Relaxed surfaces of MnGeO4 (I41md)

Miller indices refer to the conventional cell with roughly a = 6.2 Å, c = 5.8 Å. A slab's termination, or an adsorbate's site, needn't be the most stable one. Unless it was free, the lattice is the bulk crystal's, which may come from another functional.

A (100) slab (16 Ge, 16 Mn and 64 O atoms), relaxed in r2SCAN+U:
96
Lattice="8.4859 0 0 0.6282 8.4618 0 0 0 26.0172" pbc="T T F"
O 7.526 1.024 7.018
O 3.597 5.254 7.018
O 5.547 3.164 7.111
O 1.618 7.395 7.111
O 5.191 0.732 8.1
O 1.383 1.341 8.109
O 3.119 2.945 8.121
O 8 3.343 8.102
O 1.262 4.963 8.1
O 5.94 5.572 8.109
O 7.676 7.176 8.121
O 4.071 7.574 8.102
Mn 3.282 1.035 8.225
Mn 4.581 4.198 8.215
Mn 7.839 5.266 8.225
Mn 0.653 8.429 8.215
Ge 6.506 2.137 8.279
Ge 2.577 6.368 8.279
Ge 1.315 3.151 8.495
Ge 5.872 7.382 8.495
O 7.482 1.08 9.482
O 5.545 3.172 9.515
O 3.553 5.311 9.482
O 1.616 7.403 9.515
O 3.252 1.067 10.301
O 1.3 3.172 10.275
O 7.809 5.297 10.301
O 5.857 7.403 10.275
O 0.883 0.828 11.422
Mn 7.494 1.067 11.389
O 5.62 1.315 11.429
O 7.392 2.954 11.429
Ge 5.527 3.189 11.422
O 3.669 3.411 11.422
O 5.44 5.059 11.422
Mn 3.565 5.298 11.389
O 1.692 5.546 11.429
O 3.463 7.185 11.429
Ge 1.598 7.42 11.422
O 8.226 7.642 11.422
Mn 4.214 0.029 11.489
Ge 2.284 2.111 11.507
Mn 8.771 4.26 11.489
Ge 6.841 6.342 11.507
O 3.251 1.067 12.715
O 1.3 3.172 12.686
O 7.808 5.298 12.715
O 5.858 7.403 12.686
O 7.494 1.067 13.302
O 5.543 3.172 13.331
O 3.565 5.298 13.302
O 1.615 7.403 13.331
Mn 8.457 0.029 14.529
Ge 6.527 2.111 14.51
Mn 4.528 4.26 14.529
Ge 2.598 6.342 14.51
O 5.126 0.828 14.596
Mn 3.251 1.067 14.628
O 1.377 1.315 14.588
O 3.149 2.954 14.588
Ge 1.284 3.189 14.595
O 7.912 3.411 14.595
O 1.197 5.059 14.596
Mn 7.808 5.298 14.628
O 5.934 5.546 14.588
O 7.706 7.185 14.588
Ge 5.841 7.42 14.595
O 3.983 7.642 14.595
O 7.495 1.067 15.716
O 5.543 3.172 15.743
O 3.566 5.297 15.716
O 1.614 7.403 15.743
O 3.239 1.08 16.535
O 1.302 3.172 16.503
O 7.796 5.311 16.535
O 5.859 7.403 16.503
Ge 5.558 3.151 17.522
Ge 1.629 7.382 17.522
Ge 2.263 2.137 17.739
Ge 6.82 6.368 17.739
Mn 7.525 1.035 17.792
Mn 0.339 4.198 17.802
Mn 3.596 5.266 17.792
Mn 4.896 8.429 17.802
O 0.948 0.732 17.917
O 5.626 1.341 17.909
O 7.362 2.945 17.896
O 3.757 3.343 17.915
O 5.505 4.963 17.917
O 1.697 5.572 17.909
O 3.433 7.176 17.896
O 8.314 7.574 17.915
O 1.304 3.164 18.906
O 5.861 7.395 18.906
O 3.283 1.024 18.999
O 7.84 5.254 18.999

A (310) slab (24 Ge, 24 Mn and 96 O atoms), relaxed in r2SCAN+U with the first 64 atoms held:
144
Lattice="10.2469 0 0 -3.2542 11.0795 0 0 0 26.6176" pbc="T T F"
O 1.846 2.049 11.072
O 1.041 4.805 11.071
O 0.219 7.589 11.072
O -0.586 10.345 11.071
Ge 8.9 1.111 11.233
Mn 8.087 3.872 11.233
Ge 7.273 6.651 11.233
Mn 6.46 9.412 11.233
O 5.702 0.173 11.393
O 4.895 2.928 11.396
O 4.074 5.712 11.393
O 3.268 8.468 11.396
O 0.156 0.048 11.614
O -0.65 2.805 11.615
O -1.471 5.588 11.614
O -2.277 8.344 11.615
Mn 1.891 0.548 12.215
Ge 1.076 3.326 12.216
Mn 0.264 6.088 12.215
Ge -0.551 8.866 12.216
O 3.623 1.07 12.818
O 2.812 3.818 12.817
O 1.996 6.609 12.818
O 1.185 9.358 12.817
O 8.328 0.927 13.037
O 7.507 3.711 13.037
O 6.701 6.467 13.037
O 5.88 9.251 13.037
Ge 4.314 2.773 13.199
Mn 3.501 5.534 13.198
Ge 2.687 8.313 13.199
Mn 1.874 11.074 13.198
O 1.115 1.835 13.359
O 0.309 4.59 13.361
O -0.512 7.374 13.359
O -1.318 10.13 13.361
O 5.816 1.71 13.58
O 5.01 4.467 13.581
O 4.189 7.25 13.58
O 3.383 10.007 13.581
Mn 7.551 2.21 14.181
Ge 6.737 4.988 14.182
Mn 5.924 7.75 14.181
Ge 5.11 10.528 14.182
O 9.284 2.732 14.784
O 8.472 5.48 14.783
O 7.657 8.271 14.784
O 6.845 11.02 14.783
O 3.742 2.589 15.003
O 2.92 5.373 15.003
O 2.115 8.129 15.003
O 1.293 10.913 15.003
Mn 0.542 1.657 15.164
Ge -0.272 4.435 15.165
Mn -1.086 7.196 15.164
Ge -1.9 9.975 15.165
O 7.596 0.712 15.327
O 6.776 3.497 15.324
O 5.969 6.252 15.327
O 5.149 9.036 15.324
O 2.051 0.589 15.546
O 1.23 3.372 15.545
O 0.424 6.129 15.546
O -0.397 8.912 15.545
O -0.238 1.412 7.145
O -1.148 4.164 7.138
O -1.865 6.952 7.145
O -2.775 9.704 7.138
Mn -0.712 2.787 8.227
Mn -2.339 8.327 8.227
Ge 0.137 0.019 8.267
Ge -1.49 5.559 8.267
O 1.901 0.466 8.646
O 1.029 3.358 8.621
O 0.273 6.006 8.646
O -0.598 8.898 8.621
O 6.553 0.37 9.086
O 5.642 3.142 9.13
O 4.926 5.91 9.086
O 4.014 8.681 9.13
Mn 2.52 2.214 9.156
Mn 0.893 7.754 9.156
O 4.061 1.07 9.417
O 9.483 1.221 9.427
O 3.172 3.981 9.416
O 8.669 4.072 9.441
Ge 1.622 4.959 9.387
O 2.433 6.609 9.417
O 7.856 6.76 9.427
O 1.545 9.521 9.416
O 7.041 9.612 9.441
Ge -0.006 10.498 9.387
Mn 4.92 4.395 10.191
Mn 3.293 9.935 10.191
Ge 5.694 1.689 10.256
Ge 4.066 7.228 10.256
O 7.416 2.138 10.833
O 5.789 7.678 10.833
O 6.582 4.941 10.868
O 4.955 10.481 10.868
Ge 3.767 1.095 16.139
Mn 2.945 3.873 16.143
Ge 2.14 6.635 16.139
Mn 1.318 9.413 16.143
O 5.454 1.515 16.909
O -0.879 4.238 16.948
O 4.605 4.406 16.917
O 3.827 7.055 16.909
O -2.506 9.778 16.948
O 2.978 9.946 16.917
Ge 7.033 0.536 17.018
O -0.095 1.499 16.965
Ge 5.406 6.076 17.018
O -1.722 7.038 16.965
O 2.991 2.359 17.275
Mn 6.148 3.284 17.256
O 2.098 5.122 17.299
O 1.364 7.899 17.275
Mn 4.52 8.824 17.256
O 0.471 10.662 17.299
O 7.611 2.12 17.748
O 6.738 5.033 17.732
O 5.983 7.66 17.748
O 5.11 10.573 17.732
Ge 9.407 2.782 18.138
Ge 7.78 8.322 18.138
Mn 8.59 5.48 18.195
Mn 6.963 11.019 18.195
O 1.644 0.498 18.864
O 0.852 3.157 18.878
O 0.017 6.038 18.864
O -0.775 8.697 18.878
Ge 2.463 2.195 19.014
Ge 0.836 7.735 19.014
Mn 1.647 4.956 19.072
Mn 0.02 10.496 19.072
O 8.624 4.021 19.23
O 6.997 9.56 19.23
O 9.455 1.222 19.327
O 7.828 6.762 19.327
O 3.78 1.074 19.621
O 2.974 3.847 19.624
O 2.153 6.614 19.621
O 1.346 9.387 19.624

A (110) slab (12 Ge, 12 Mn and 48 O atoms), relaxed in r2SCAN+U:
72
Lattice="5.2591 0 0 1.0792 9.6526 0 0 0 26.9785" pbc="T T F"
O 3.978 0.846 7.073
O 5.581 3.245 7.071
O 1.888 5.672 7.073
O 3.491 8.071 7.071
Mn 4.293 2.376 7.997
Ge 0.632 4.764 8.038
Mn 2.203 7.203 7.997
Ge 3.801 9.59 8.038
O 2.603 1.703 8.756
O 4.232 4.188 8.752
O 5.772 6.529 8.756
O 2.142 9.014 8.752
O 5.296 1.699 9.368
O 1.67 4.101 9.373
O 3.206 6.526 9.368
O 4.839 8.927 9.373
Mn 1.619 2.392 10.177
Ge 3.209 4.802 10.185
Mn 4.788 7.218 10.177
Ge 1.119 9.628 10.185
O 1.54 0.717 11.018
O 3.146 3.121 11.004
O 4.709 5.543 11.018
O 1.056 7.948 11.004
O 4.188 0.716 11.549
O 2.098 5.543 11.549
O 0.488 3.13 11.562
O 3.657 7.956 11.562
Ge 4.245 2.39 12.389
Mn 0.569 4.811 12.392
Ge 2.155 7.216 12.389
Mn 3.738 9.638 12.392
O 2.733 1.68 13.226
O 4.296 4.079 13.224
O 5.902 6.506 13.226
O 2.206 8.905 13.224
O 5.362 1.68 13.754
O 1.667 4.079 13.752
O 3.272 6.507 13.754
O 4.836 8.905 13.752
Ge 1.615 2.391 14.589
Mn 3.199 4.812 14.585
Ge 4.784 7.218 14.589
Mn 1.109 9.638 14.585
O 1.555 0.717 15.431
O 3.12 3.132 15.416
O 4.725 5.543 15.431
O 1.03 7.958 15.416
O 4.164 0.718 15.959
O 0.517 3.124 15.974
O 2.074 5.544 15.959
O 3.686 7.951 15.974
Mn 4.247 2.393 16.799
Ge 0.577 4.803 16.795
Mn 2.157 7.22 16.799
Ge 3.746 9.629 16.795
O 2.665 1.701 17.61
O 4.298 4.101 17.606
O 5.834 6.527 17.61
O 2.208 8.927 17.606
O 5.232 1.704 18.217
O 1.6 4.191 18.227
O 3.142 6.53 18.217
O 4.769 9.017 18.227
Ge 3.259 4.766 18.94
Ge 1.17 9.592 18.94
Mn 1.661 2.379 18.98
Mn 4.83 7.205 18.98
O 1.344 0.849 19.905
O 2.949 3.246 19.907
O 4.513 5.675 19.905
O 6.118 8.072 19.907
